Relaxed surfaces of Ba5Al5Sn (P-6m2)

Miller indices refer to the conventional cell with roughly a = 6.1 Å, c = 11.3 Å. A slab's termination, or an adsorbate's site, needn't be the most stable one. Unless it was free, the lattice is the bulk crystal's, which may come from another functional.

A (0001) slab with C added as an adsorbate (Al5Ba5CSn), relaxed in RPBE with the first 5 atoms held:
12
Lattice="6.1597 0 0 -3.0798 5.3344 0 0 0 24.8505" pbc="T T F"
Ba 0 0 6.456
Sn 0 3.556 7.043
Ba 3.08 1.778 8.935
Al 0 0 10.338
Ba 0 3.556 10.389
Al 1.661 0.979 12.26
Al 4.499 0.981 12.261
Al 3.08 3.379 12.49
Ba 0.001 3.546 14.119
Al -0.001 0.193 14.371
C 3.071 3.598 14.501
Ba 3.079 1.533 15.82
